Relaxed structures from a DFT study of Bi on N's site at the coherent twin boundary on (111) in BN (F-43m)

They can include metastable forms and reference structures, such as a clean host or a free molecule. Learned potentials proposed many of the starting structures, and made any amorphous part.

A guest at one site (B192BiN191), relaxed in r2SCAN:
384
Lattice="7.6573 -4.4209 0 0 8.8419 0 0 0 33.382" pbc="T T T"
N 6.379 -2.21 1.515
N 0.001 0 1.512
N 2.552 -0.001 1.514
N 5.103 0 1.512
N 7.655 0.001 1.515
N 1.275 2.21 1.514
N 3.829 2.21 1.514
N 6.382 2.211 1.515
N 2.552 4.419 1.512
N 5.106 4.421 1.515
N 1.276 6.629 1.515
N 3.828 6.629 1.515
B 5.105 -2.948 2.035
B 7.656 -2.947 2.031
B 3.828 -0.739 2.031
B 6.377 -0.735 2.031
B 2.552 1.473 2.032
B 5.106 1.474 2.031
B 1.275 3.684 2.031
B 3.83 3.684 2.031
B 6.385 3.686 2.031
B 0 5.894 2.035
B 2.552 5.89 2.031
B 1.276 8.103 2.031
N 5.105 -2.948 3.598
N 7.654 -2.945 3.588
N 3.828 -0.741 3.588
N 6.373 -0.733 3.589
N 2.552 1.473 3.589
N 5.108 1.476 3.588
N 1.272 3.685 3.588
N 3.832 3.685 3.588
N 6.388 3.688 3.589
N 0 5.894 3.598
N 2.552 5.886 3.589
N 1.276 8.101 3.588
B 6.384 -3.682 4.115
B 5.101 -1.473 4.115
B 7.645 -1.467 4.101
B 1.273 0.734 4.104
B 3.832 0.734 4.104
B 6.378 0.739 4.115
B 2.552 2.951 4.104
B 5.117 2.954 4.101
B 1.275 5.154 4.115
B 3.829 5.154 4.115
B 0.003 7.369 4.115
B 2.552 7.354 4.101
N 7.634 -1.461 5.648
N 5.128 2.96 5.648
N 2.552 7.341 5.648
N 6.384 -3.68 5.683
N 5.099 -1.473 5.683
N 1.269 0.732 5.655
N 3.836 0.732 5.655
N 6.377 0.741 5.683
N 2.552 2.955 5.655
N 1.274 5.152 5.683
N 3.831 5.152 5.683
N 0.006 7.368 5.683
B 2.552 -0.041 6.145
B 1.24 2.231 6.145
B 3.864 2.231 6.145
B 6.373 -2.204 6.198
B 0.004 0.002 6.202
B 5.1 0.002 6.202
B 7.647 0.004 6.198
B 6.389 2.217 6.198
B 2.552 4.415 6.202
B 5.114 4.424 6.198
B 1.278 6.621 6.198
B 3.827 6.621 6.198
N 2.552 -0.058 7.665
N 1.226 2.239 7.665
N 3.879 2.239 7.665
N 6.369 -2.203 7.77
N 0.006 0.003 7.783
N 5.098 0.003 7.783
N 7.644 0.006 7.77
N 6.392 2.218 7.77
N 2.552 4.413 7.783
N 5.117 4.427 7.77
N 1.277 6.617 7.77
N 3.827 6.617 7.77
B 2.552 1.473 7.901
B 5.105 -2.948 8.305
B 7.635 -2.933 8.291
B 3.827 -0.763 8.291
B 6.371 -0.731 8.311
B 5.126 1.487 8.291
B 1.253 3.695 8.291
B 3.852 3.695 8.291
B 6.391 3.69 8.311
B 0 5.894 8.305
B 2.552 5.882 8.311
B 1.277 8.079 8.291
N 5.105 -2.948 9.899
N 7.545 -2.925 9.907
N 3.865 -0.846 9.907
N 6.364 -0.728 9.899
Bi 2.552 1.473 9.876
N 5.217 1.496 9.907
N 6.397 3.693 9.899
N 1.2 3.77 9.907
N 3.905 3.77 9.907
N 0 5.894 9.899
N 2.552 5.875 9.899
N 1.24 7.996 9.907
B 6.324 -2.2 10.429
B 5.113 -0.005 10.435
B 7.62 0.044 10.429
B 6.438 2.22 10.429
B 2.552 4.431 10.435
B 7.648 4.416 10.435
B 5.142 4.465 10.429
B 1.257 6.576 10.429
B 3.848 6.577 10.429
B 2.552 -0.368 10.57
B 0.958 2.394 10.57
B 4.147 2.394 10.57
N 6.362 -2.201 12.017
N 0.003 0.002 12.006
N 5.101 0.002 12.006
N 7.639 0.012 12.017
N 6.4 2.219 12.017
N 2.552 4.417 12.006
N 5.122 4.433 12.017
N 1.274 6.61 12.017
N 3.83 6.61 12.017
N 2.552 -0.078 12.095
N 1.209 2.249 12.095
N 3.896 2.249 12.095
B 6.382 -3.674 12.537
B 5.095 -1.478 12.537
B 6.38 0.747 12.537
B 1.268 5.151 12.537
B 3.837 5.151 12.537
B 0.009 7.364 12.537
B 7.621 -1.453 12.587
B 1.262 0.728 12.555
B 3.843 0.728 12.555
B 2.552 2.964 12.555
B 5.141 2.968 12.587
B 2.552 7.326 12.587
N 6.385 -3.68 14.104
N 5.098 -1.472 14.104
N 7.635 -1.461 14.132
N 1.273 0.735 14.111
N 3.832 0.735 14.111
N 6.376 0.741 14.104
N 2.552 2.951 14.111
N 5.127 2.96 14.132
N 1.274 5.151 14.104
N 3.83 5.151 14.104
N 2.552 7.342 14.132
N 0.006 7.37 14.104
B 5.105 -2.948 14.622
B 7.652 -2.943 14.633
B 3.827 -0.743 14.633
B 6.369 -0.731 14.636
B 2.552 1.473 14.625
B 5.109 1.477 14.633
B 1.27 3.686 14.633
B 3.834 3.686 14.633
B 6.392 3.69 14.636
B 0 5.894 14.622
B 2.552 5.881 14.636
B 1.277 8.098 14.633
N 5.105 -2.948 16.185
N 7.656 -2.947 16.19
N 3.828 -0.738 16.19
N 6.374 -0.733 16.193
N 2.552 1.473 16.186
N 5.105 1.474 16.19
N 1.275 3.684 16.19
N 3.829 3.684 16.19
N 6.387 3.688 16.193
N 0 5.894 16.185
N 2.552 5.887 16.193
N 1.276 8.104 16.19
B 6.379 -2.209 16.707
B 0.002 0.001 16.711
B 2.552 -0.001 16.706
B 5.103 0.001 16.711
B 7.655 0.001 16.707
B 1.276 2.21 16.706
B 3.829 2.21 16.706
B 6.383 2.211 16.707
B 2.552 4.418 16.711
B 5.107 4.422 16.707
B 1.276 6.629 16.707
B 3.828 6.629 16.707
N 6.38 -2.21 18.265
N 0.001 0 18.268
N 2.552 0 18.265
N 5.103 0 18.268
N 7.656 0 18.265
N 1.276 2.21 18.265
N 3.828 2.21 18.265
N 6.381 2.21 18.265
N 2.552 4.419 18.268
N 5.105 4.421 18.265
N 1.276 6.63 18.265
N 3.828 6.63 18.265
B 6.381 -3.684 18.784
B 2.552 -1.474 18.783
B 5.104 -1.474 18.784
B 1.276 0.737 18.785
B 3.828 0.737 18.785
B 6.38 0.737 18.784
B -0.001 2.947 18.783
B 2.552 2.947 18.785
B 5.105 2.947 18.783
B 1.276 5.157 18.784
B 3.828 5.157 18.784
B 0 7.368 18.784
N 6.381 -3.684 20.342
N 2.552 -1.474 20.342
N 5.104 -1.474 20.342
N 1.276 0.737 20.343
N 3.828 0.737 20.343
N 6.381 0.737 20.342
N 0 2.947 20.342
N 2.552 2.947 20.343
N 5.105 2.947 20.342
N 1.276 5.157 20.342
N 3.828 5.157 20.342
N 0 7.368 20.342
B 5.104 -2.948 20.861
B 1.276 -0.737 20.86
B 3.828 -0.737 20.86
B 6.381 -0.737 20.86
B 0 1.473 20.86
B 2.552 1.473 20.861
B 5.104 1.474 20.86
B 1.276 3.684 20.86
B 3.828 3.684 20.86
B 6.381 3.684 20.86
B 0 5.894 20.861
B 2.552 5.894 20.86
N 5.104 -2.948 22.419
N 1.276 -0.737 22.419
N 3.828 -0.737 22.419
N 6.381 -0.737 22.419
N 0 1.473 22.419
N 2.552 1.473 22.419
N 5.104 1.473 22.419
N 1.276 3.684 22.419
N 3.828 3.684 22.419
N 6.381 3.684 22.419
N 0 5.894 22.419
N 2.552 5.894 22.419
B 3.828 -2.211 22.937
B 6.381 -2.211 22.937
B 0 0 22.937
B 2.552 0 22.937
B 5.104 0 22.937
B 1.276 2.21 22.937
B 3.828 2.21 22.937
B 6.381 2.21 22.937
B 0 4.421 22.937
B 2.552 4.421 22.937
B 5.104 4.421 22.937
B 1.276 6.631 22.937
N 3.828 -2.211 24.495
N 6.381 -2.211 24.495
N 0 0 24.495
N 2.552 0 24.495
N 5.104 0 24.495
N 1.276 2.21 24.495
N 3.828 2.21 24.495
N 6.381 2.21 24.495
N 0 4.421 24.495
N 2.552 4.421 24.495
N 5.104 4.421 24.495
N 1.276 6.631 24.495
B 6.381 -3.684 25.017
B 2.552 -1.474 25.017
B 5.104 -1.474 25.017
B 1.276 0.737 25.017
B 3.828 0.737 25.017
B 6.381 0.737 25.017
B 0 2.947 25.017
B 2.552 2.947 25.017
B 5.104 2.947 25.017
B 1.276 5.157 25.017
B 3.828 5.157 25.017
B 0 7.368 25.017
N 6.381 -3.684 26.588
N 2.552 -1.474 26.588
N 5.104 -1.474 26.588
N 1.276 0.737 26.588
N 3.828 0.737 26.588
N 6.381 0.737 26.588
N 0 2.947 26.588
N 2.552 2.947 26.588
N 5.104 2.947 26.588
N 1.276 5.157 26.588
N 3.828 5.157 26.588
N 0 7.368 26.588
B 3.828 -2.211 27.109
B 6.381 -2.211 27.109
B 0 0 27.109
B 2.552 0 27.109
B 5.104 0 27.109
B 1.276 2.21 27.109
B 3.828 2.21 27.109
B 6.381 2.21 27.109
B 0 4.421 27.109
B 2.552 4.421 27.109
B 5.104 4.421 27.109
B 1.276 6.631 27.109
N 3.828 -2.211 28.666
N 6.381 -2.211 28.666
N 0 0 28.666
N 2.552 0 28.666
N 5.104 0 28.666
N 1.276 2.21 28.666
N 3.828 2.21 28.666
N 6.381 2.21 28.666
N 0 4.421 28.666
N 2.552 4.421 28.666
N 5.105 4.421 28.666
N 1.276 6.631 28.666
B 5.104 -2.948 29.185
B 1.276 -0.737 29.185
B 3.828 -0.737 29.185
B 6.381 -0.737 29.185
B 0 1.473 29.185
B 2.552 1.473 29.185
B 5.104 1.473 29.185
B 1.276 3.684 29.185
B 3.828 3.684 29.185
B 6.381 3.684 29.185
B 0 5.894 29.185
B 2.552 5.894 29.185
N 5.105 -2.948 30.743
N 1.276 -0.737 30.743
N 3.828 -0.737 30.743
N 6.381 -0.737 30.743
N 0 1.473 30.743
N 2.552 1.473 30.743
N 5.105 1.473 30.743
N 1.276 3.684 30.743
N 3.828 3.684 30.743
N 6.381 3.684 30.743
N 0 5.894 30.743
N 2.552 5.894 30.743
B 6.381 -3.684 31.261
B 2.552 -1.474 31.261
B 5.104 -1.474 31.261
B 1.276 0.737 31.261
B 3.828 0.737 31.261
B 6.381 0.737 31.261
B -0.001 2.947 31.261
B 2.552 2.947 31.261
B 5.105 2.947 31.261
B 1.276 5.157 31.261
B 3.828 5.157 31.261
B 0 7.368 31.261
N 6.381 -3.684 32.819
N 5.104 -1.474 32.819
N 1.276 0.737 32.819
N 3.828 0.737 32.819
N 6.381 0.737 32.819
N -0.001 2.947 32.82
N 2.552 2.947 32.819
N 5.105 2.947 32.82
N 1.276 5.157 32.819
N 3.829 5.157 32.819
N 0 7.368 32.819
N 2.552 7.367 32.82
B 6.38 -2.211 33.338
B 0 0 33.337
B 2.552 -0.001 33.338
B 5.104 0 33.337
B 7.656 0 33.338
B 1.276 2.21 33.338
B 3.829 2.21 33.338
B 6.382 2.21 33.338
B 2.552 4.42 33.337
B 5.105 4.421 33.338
B 1.276 6.63 33.338
B 3.828 6.63 33.338

A guest at one site (B192BiN191), relaxed in r2SCAN:
384
Lattice="7.6573 -4.4209 0 0 8.8419 0 0 0 33.382" pbc="T T T"
N 3.822 -2.207 1.504
N 6.378 -2.209 1.504
N 0 0 1.506
N 2.556 0.002 1.504
N 5.105 0 1.513
N 1.28 2.212 1.504
N 3.836 2.214 1.504
N 6.382 2.207 1.504
N 0 4.413 1.504
N 2.553 4.421 1.513
N 5.102 4.423 1.504
N 1.276 6.628 1.504
B 5.093 -2.941 2.016
B 1.28 -0.739 2.021
B 3.827 -0.735 2.029
B 6.38 -0.74 2.029
B 0 1.478 2.021
B 2.564 1.48 2.016
B 5.108 1.474 2.029
B 1.278 3.681 2.029
B 3.831 3.686 2.029
B 6.378 3.682 2.021
B 0 5.881 2.016
B 2.55 5.895 2.029
N 5.083 -2.934 3.563
N 1.285 -0.742 3.573
N 3.827 -0.733 3.597
N 6.379 -0.74 3.597
N 0 1.483 3.573
N 2.575 1.487 3.563
N 5.109 1.473 3.597
N 1.279 3.681 3.597
N 3.831 3.688 3.597
N 6.373 3.679 3.573
N 0 5.869 3.563
N 2.548 5.894 3.597
B 6.345 -3.663 4.063
B 2.552 -1.473 4.115
B 5.098 -1.47 4.113
B 3.836 0.741 4.113
B 6.382 0.729 4.113
B 1.313 0.758 4.063
B 0 2.947 4.115
B 5.106 2.947 4.115
B 2.56 2.951 4.113
B 1.276 5.15 4.113
B 3.822 5.162 4.113
B 0 7.326 4.063
N 6.33 -3.654 5.583
N 1.328 0.766 5.583
N 0 7.309 5.583
N 2.556 -1.476 5.693
N 5.099 -1.468 5.687
N 3.837 0.739 5.687
N 6.38 0.729 5.687
N 5.102 2.945 5.693
N 0 2.951 5.693
N 2.559 2.953 5.687
N 1.278 5.15 5.687
N 3.821 5.16 5.687
B 0 0 5.814
B 3.833 -2.213 6.224
B 6.373 -2.188 6.205
B 2.576 -0.004 6.205
B 5.105 0 6.216
B 1.285 2.233 6.205
B 3.825 2.208 6.224
B 6.366 2.192 6.205
B 0 4.426 6.224
B 2.553 4.421 6.216
B 5.081 4.417 6.205
B 1.292 6.613 6.205
N 3.841 -2.217 7.799
N 6.335 -2.108 7.809
Bi 0 0 7.783
N 2.664 -0.012 7.809
N 5.105 0 7.793
N 6.315 2.119 7.809
N 3.817 2.204 7.799
N 1.322 2.313 7.809
N 0 4.435 7.799
N 2.553 4.421 7.793
N 4.993 4.409 7.809
N 1.342 6.54 7.809
B 5.091 -2.939 8.345
B 3.885 -0.74 8.327
B 6.356 -0.686 8.327
B 5.074 1.426 8.327
B 2.567 1.482 8.345
B 1.302 3.735 8.327
B 3.773 3.681 8.327
B 2.584 5.847 8.327
B 0 5.878 8.346
B 1.598 -0.922 8.473
B 0 1.845 8.473
B 6.06 3.498 8.473
N 5.112 -2.951 9.93
N 3.849 -0.742 9.927
N 6.376 -0.716 9.927
N 2.546 1.47 9.93
N 5.09 1.459 9.927
N 1.282 3.705 9.927
N 3.808 3.679 9.927
N 0 5.903 9.93
N 2.568 5.88 9.927
N 1.346 -0.777 10.008
N 0 1.554 10.008
N 6.311 3.644 10.008
B 3.837 -2.215 10.452
B 6.373 -2.183 10.485
B 0 0 10.475
B 2.581 -0.007 10.485
B 5.105 0 10.459
B 1.285 2.238 10.485
B 3.821 2.206 10.452
B 6.362 2.189 10.485
B 0 4.43 10.452
B 2.553 4.421 10.459
B 5.077 4.414 10.485
B 1.296 6.61 10.485
N 3.828 -2.21 12.021
N 6.37 -2.201 12.036
N 0 0 12.023
N 2.566 0.005 12.036
N 5.105 0 12.025
N 1.288 2.22 12.036
N 3.83 2.211 12.021
N 6.379 2.196 12.036
N 0 4.42 12.021
N 2.553 4.421 12.025
N 5.092 4.426 12.036
N 1.279 6.617 12.036
B 6.374 -3.68 12.546
B 2.556 -1.476 12.547
B 5.1 -1.47 12.549
B 1.284 0.741 12.546
B 3.835 0.74 12.549
B 6.381 0.73 12.549
B 5.102 2.945 12.547
B 0 2.951 12.547
B 2.558 2.951 12.549
B 1.277 5.151 12.549
B 3.823 5.161 12.549
B 0 7.36 12.546
N 6.381 -3.684 14.103
N 2.553 -1.474 14.105
N 5.102 -1.472 14.108
N 1.277 0.737 14.103
N 3.832 0.739 14.107
N 6.382 0.733 14.108
N 0 2.948 14.105
N 2.556 2.949 14.107
N 5.105 2.947 14.105
N 1.276 5.154 14.107
N 3.826 5.16 14.108
N 0 7.367 14.103
B 5.103 -2.946 14.624
B 1.277 -0.737 14.622
B 3.829 -0.736 14.625
B 6.381 -0.737 14.625
B 0 1.474 14.622
B 2.555 1.475 14.624
B 5.106 1.473 14.625
B 1.277 3.683 14.625
B 3.829 3.685 14.625
B 6.381 3.684 14.622
B 0 5.892 14.624
B 2.552 5.894 14.625
N 5.105 -2.947 16.182
N 1.276 -0.737 16.181
N 3.828 -0.736 16.183
N 6.381 -0.737 16.183
N 0 1.474 16.181
N 2.553 1.474 16.182
N 5.106 1.474 16.183
N 1.277 3.683 16.183
N 3.829 3.685 16.183
N 6.382 3.684 16.181
N 0 5.894 16.182
N 2.552 5.895 16.183
B 3.829 -2.21 16.701
B 6.381 -2.211 16.7
B 0 0 16.699
B 2.553 0 16.7
B 5.105 0 16.701
B 1.277 2.21 16.7
B 3.829 2.211 16.701
B 6.382 2.211 16.7
B 0 4.421 16.701
B 2.553 4.421 16.701
B 5.105 4.421 16.7
B 1.276 6.632 16.7
N 3.829 -2.21 18.259
N 6.382 -2.211 18.259
N 0 0 18.258
N 2.553 0 18.259
N 5.105 0 18.259
N 1.276 2.21 18.259
N 3.829 2.21 18.259
N 6.382 2.211 18.259
N 0 4.421 18.259
N 2.553 4.421 18.259
N 5.105 4.421 18.259
N 1.276 6.632 18.259
B 6.382 -3.684 18.777
B 2.553 -1.474 18.777
B 5.105 -1.474 18.777
B 1.276 0.737 18.777
B 3.829 0.737 18.777
B 6.381 0.737 18.777
B 0 2.947 18.777
B 2.553 2.947 18.777
B 5.105 2.947 18.777
B 1.277 5.158 18.777
B 3.829 5.158 18.777
B 0 7.368 18.777
N 6.382 -3.684 20.335
N 2.553 -1.474 20.335
N 5.105 -1.474 20.335
N 1.277 0.737 20.335
N 3.829 0.737 20.335
N 6.381 0.737 20.335
N 0 2.947 20.335
N 2.553 2.947 20.335
N 5.105 2.947 20.335
N 1.277 5.158 20.335
N 3.829 5.158 20.335
N 0 7.368 20.335
B 5.105 -2.947 20.853
B 1.277 -0.737 20.853
B 3.829 -0.737 20.853
B 6.381 -0.737 20.853
B 0 1.474 20.853
B 2.553 1.474 20.853
B 5.105 1.474 20.853
B 1.277 3.684 20.853
B 3.829 3.684 20.853
B 6.381 3.684 20.853
B 0 5.895 20.853
B 2.553 5.895 20.853
N 5.105 -2.947 22.411
N 1.277 -0.737 22.411
N 3.829 -0.737 22.411
N 6.381 -0.737 22.411
N 0 1.474 22.411
N 2.553 1.474 22.411
N 5.105 1.474 22.411
N 1.277 3.684 22.411
N 3.829 3.684 22.411
N 6.381 3.684 22.411
N 0 5.895 22.411
N 2.553 5.895 22.411
B 3.829 -2.211 22.929
B 6.381 -2.211 22.929
B 0 0 22.929
B 2.553 0 22.929
B 5.105 0 22.929
B 1.277 2.21 22.929
B 3.829 2.21 22.929
B 6.381 2.21 22.929
B 0 4.421 22.929
B 2.553 4.421 22.929
B 5.105 4.421 22.929
B 1.277 6.631 22.929
N 3.829 -2.211 24.487
N 6.381 -2.211 24.487
N 0 0 24.487
N 2.553 0 24.487
N 5.105 0 24.487
N 1.277 2.21 24.487
N 3.829 2.21 24.487
N 6.381 2.21 24.487
N 0 4.421 24.487
N 2.553 4.421 24.487
N 5.105 4.421 24.487
N 1.277 6.631 24.487
B 6.381 -3.684 25.01
B 2.553 -1.474 25.01
B 5.105 -1.474 25.01
B 1.277 0.737 25.01
B 3.829 0.737 25.01
B 6.381 0.737 25.01
B 0 2.947 25.01
B 2.553 2.947 25.01
B 5.105 2.947 25.01
B 1.277 5.158 25.01
B 3.829 5.158 25.01
B 0 7.368 25.01
N 6.381 -3.684 26.581
N 2.553 -1.474 26.581
N 5.105 -1.474 26.581
N 1.277 0.737 26.581
N 3.829 0.737 26.581
N 6.381 0.737 26.581
N 0 2.947 26.581
N 2.553 2.947 26.581
N 5.105 2.947 26.581
N 1.277 5.158 26.581
N 3.829 5.158 26.581
N 0 7.368 26.581
B 3.829 -2.211 27.102
B 6.381 -2.211 27.102
B 0 0 27.102
B 2.553 0 27.102
B 5.105 0 27.102
B 1.277 2.21 27.102
B 3.829 2.21 27.102
B 6.381 2.21 27.102
B 0 4.421 27.102
B 2.553 4.421 27.102
B 5.105 4.421 27.102
B 1.277 6.631 27.102
N 3.829 -2.21 28.659
N 6.381 -2.211 28.659
N 0 0 28.658
N 2.553 0 28.659
N 5.105 0 28.659
N 1.277 2.21 28.659
N 3.829 2.21 28.659
N 6.382 2.21 28.659
N 0 4.421 28.659
N 2.553 4.421 28.659
N 5.105 4.421 28.659
N 1.276 6.631 28.659
B 5.105 -2.947 29.177
B 1.276 -0.737 29.177
B 3.829 -0.737 29.177
B 6.381 -0.737 29.177
B 0 1.473 29.177
B 2.553 1.474 29.177
B 5.105 1.474 29.177
B 1.277 3.684 29.177
B 3.829 3.684 29.177
B 6.382 3.684 29.177
B 0 5.894 29.177
B 2.553 5.894 29.177
N 5.105 -2.947 30.736
N 1.276 -0.737 30.735
N 3.829 -0.737 30.735
N 6.381 -0.737 30.735
N 0 1.473 30.735
N 2.553 1.474 30.736
N 5.106 1.474 30.735
N 1.277 3.684 30.735
N 3.829 3.684 30.735
N 6.382 3.684 30.735
N 0 5.894 30.736
N 2.552 5.894 30.735
B 6.381 -3.684 31.254
B 2.552 -1.473 31.253
B 5.105 -1.473 31.254
B 1.277 0.737 31.254
B 3.83 0.737 31.254
B 6.381 0.736 31.254
B 0 2.946 31.253
B 2.553 2.948 31.254
B 5.106 2.948 31.253
B 1.277 5.157 31.254
B 3.828 5.158 31.254
B 0 7.368 31.254
N 6.381 -3.684 32.812
N 2.551 -1.473 32.81
N 5.104 -1.473 32.812
N 1.277 0.737 32.812
N 3.83 0.738 32.812
N 6.381 0.735 32.812
N 0 2.946 32.81
N 2.554 2.948 32.812
N 5.106 2.948 32.81
N 1.277 5.156 32.812
N 3.828 5.158 32.812
N 0 7.368 32.812
B 3.825 -2.208 33.329
B 6.38 -2.21 33.329
B 0 0 33.331
B 2.554 0.001 33.329
B 5.105 0 33.332
B 1.278 2.211 33.329
B 3.833 2.213 33.329
B 6.381 2.209 33.329
B 0 4.417 33.329
B 2.553 4.421 33.332
B 5.104 4.422 33.329
B 1.277 6.63 33.329
